Relaxed surfaces of K2OsO2Cl4 (I4/mmm)

Miller indices refer to the conventional cell with roughly a = 7.0 Å, c = 8.7 Å. A slab's termination, or an adsorbate's site, needn't be the most stable one. Unless it was free, the lattice is the bulk crystal's, which may come from another functional.

A (101) slab (12 Cl, 6 K, 6 O and 3 Os atoms), relaxed in r2SCAN+rVV10 with the first 9 atoms held:
27
Lattice="6.4595 0 0 2.7261 5.856 0 0 0 28.9363" pbc="T T F"
K 4.237 2.701 13.131
Cl 7.467 2.749 13.162
Cl 5.644 5.609 13.162
O 8.593 5.479 13.363
Os 7.467 4.76 14.468
O 6.34 4.042 15.574
Cl 4.741 0.915 15.775
K 1.511 0.963 15.806
Cl 2.83 3.912 15.775
Cl 3.972 0.524 7.604
Cl 2.151 3.379 7.604
K 0.766 0.488 8.041
O 5.105 3.254 8.228
Os 3.804 2.425 9.017
O 2.591 1.652 9.99
K 6.9 4.399 10.334
Cl 5.473 1.467 10.484
Cl 3.64 4.342 10.484
Cl 6.735 2.197 18.452
Cl 4.834 5.178 18.452
K 8.034 5.122 18.602
O 3.157 2.012 18.946
Os 1.944 1.239 19.919
O 0.643 0.41 20.708
K 4.982 3.176 20.896
Cl 3.597 0.285 21.333
Cl 1.776 3.14 21.333

A (112) slab (16 Cl, 8 K, 8 O and 4 Os atoms), relaxed in r2SCAN+rVV10 with the first 14 atoms held:
36
Lattice="6.4595 0 0 0 9.8215 0 0 0 28.2464" pbc="T T F"
K 1.511 2.455 12.528
Cl 4.741 2.513 12.528
Os 4.741 4.911 12.528
Cl 4.741 7.309 12.528
K 1.511 7.366 12.528
O 3.614 4.911 13.847
Cl 0.104 4.911 14.086
Cl 0.191 0 14.16
O 3.141 0 14.4
Os 2.015 0 15.718
Cl 2.015 2.398 15.718
K 5.244 2.455 15.718
Cl 2.015 7.424 15.718
K 5.244 7.366 15.718
Cl 5.9 0 7.522
O 2.442 0 8.26
Os 1.019 0 9.245
Cl 1.025 2.4 9.275
Cl 1.025 7.422 9.275
K 4.302 2.1 9.402
K 4.302 7.722 9.402
O 6.282 0 10.505
Cl 2.959 4.911 10.926
Cl 2.669 0 11.083
O 5.887 4.911 11.227
O 0.868 0 17.02
Cl 4.087 4.911 17.163
Cl 3.796 0 17.32
O 0.473 4.911 17.742
K 2.453 2.811 18.845
K 2.453 7.011 18.845
Cl 5.73 2.511 18.971
Os 5.737 4.911 19.001
Cl 5.73 7.31 18.971
O 4.313 4.911 19.986
Cl 0.855 4.911 20.724

A (213) slab (20 Cl, 10 K, 10 O and 5 Os atoms), relaxed in r2SCAN+rVV10 with the first 17 atoms held:
45
Lattice="6.4595 0 0 -2.7261 15.0738 0 0 0 26.9197" pbc="T T F"
K 1.511 4.425 11.901
Cl 4.741 4.481 11.889
Cl 0.191 11.97 11.937
O 3.141 12.021 12.171
O 3.614 7.104 12.67
Cl 0.104 7.155 12.904
K -1.215 14.7 12.94
Cl 2.015 14.643 12.952
Os 2.015 12.3 13.46
Cl 0.191 2.371 14.016
K -1.215 9.9 13.979
Cl 2.015 9.956 13.967
O 3.141 2.422 14.25
O 0.888 12.579 14.748
Cl 2.015 5.044 15.031
K 5.244 5.101 15.019
Cl 3.838 12.63 14.982
Cl 5.896 0.961 7.513
O 2.437 1.096 8.239
Cl 1.019 3.668 8.719
K 4.297 3.44 8.9
Os 1.015 1.324 9.199
Cl -1.703 14.053 9.741
Cl 2.962 6.438 9.814
K 1.578 14.41 9.797
O -0.525 6.559 10.15
O -0.184 1.572 10.432
Cl 4.725 9.169 10.856
Cl 2.663 1.719 10.993
K 1.562 9.033 10.956
Os 4.724 6.821 11.359
Os 2.031 2.705 15.56
Cl 4.092 7.807 15.927
K 5.193 0.492 15.963
Cl 2.03 0.357 16.064
O 0.479 7.954 16.488
O 0.821 2.967 16.769
Cl 3.793 3.088 17.106
K 2.451 10.19 17.123
Cl -0.728 10.547 17.178
Os -0.719 8.201 17.721
K 2.459 6.085 18.02
Cl -0.723 5.858 18.2
O 4.318 8.429 18.681
Cl 0.859 8.565 19.406

A (301) slab (20 Cl, 10 K, 10 O and 5 Os atoms), relaxed in r2SCAN+rVV10 with the first 17 atoms held:
45
Lattice="6.9449 0 0 3.4724 13.0591 0 0 0 27.7557" pbc="T T F"
O 6.945 7.916 12.107
Cl 1.777 1.726 12.243
Cl 5.168 1.726 12.243
K 3.472 8.266 12.204
Cl 1.696 5.793 13.281
Cl 5.249 5.793 13.281
K 3.472 12.312 13.32
O 6.945 12.663 13.417
Os 3.472 1.275 13.878
O 3.472 2.947 14.339
K 6.945 3.298 14.436
Cl 5.168 9.817 14.475
Cl 8.722 9.817 14.475
Cl 1.777 0.824 15.512
Cl 5.168 0.824 15.512
K 6.945 7.343 15.552
O 3.472 7.694 15.648
Cl 5.156 11.637 7.901
Cl 8.734 11.637 7.901
K 6.945 9.16 9.051
O 3.472 9.474 9.185
Os 3.472 11.179 9.477
Cl 5.25 6.651 9.994
Cl 8.64 6.651 9.994
O 3.472 12.776 10.153
K 6.945 12.994 10.175
Cl 5.187 10.688 11.155
Cl 8.703 10.688 11.155
K 3.472 4.289 11.282
O 6.945 4.549 11.268
Os 6.945 6.247 11.617
Os 3.472 9.363 16.139
O 3.472 11.061 16.488
K 6.945 11.321 16.474
Cl 1.715 4.922 16.601
Cl 5.23 4.922 16.601
K 3.472 2.616 17.581
O 6.945 2.834 17.603
Cl 5.167 8.959 17.762
Cl 8.722 8.959 17.762
Os 6.945 4.431 18.279
O 6.945 6.136 18.571
K 3.472 6.45 18.705
Cl 1.684 3.973 19.855
Cl 5.261 3.973 19.855
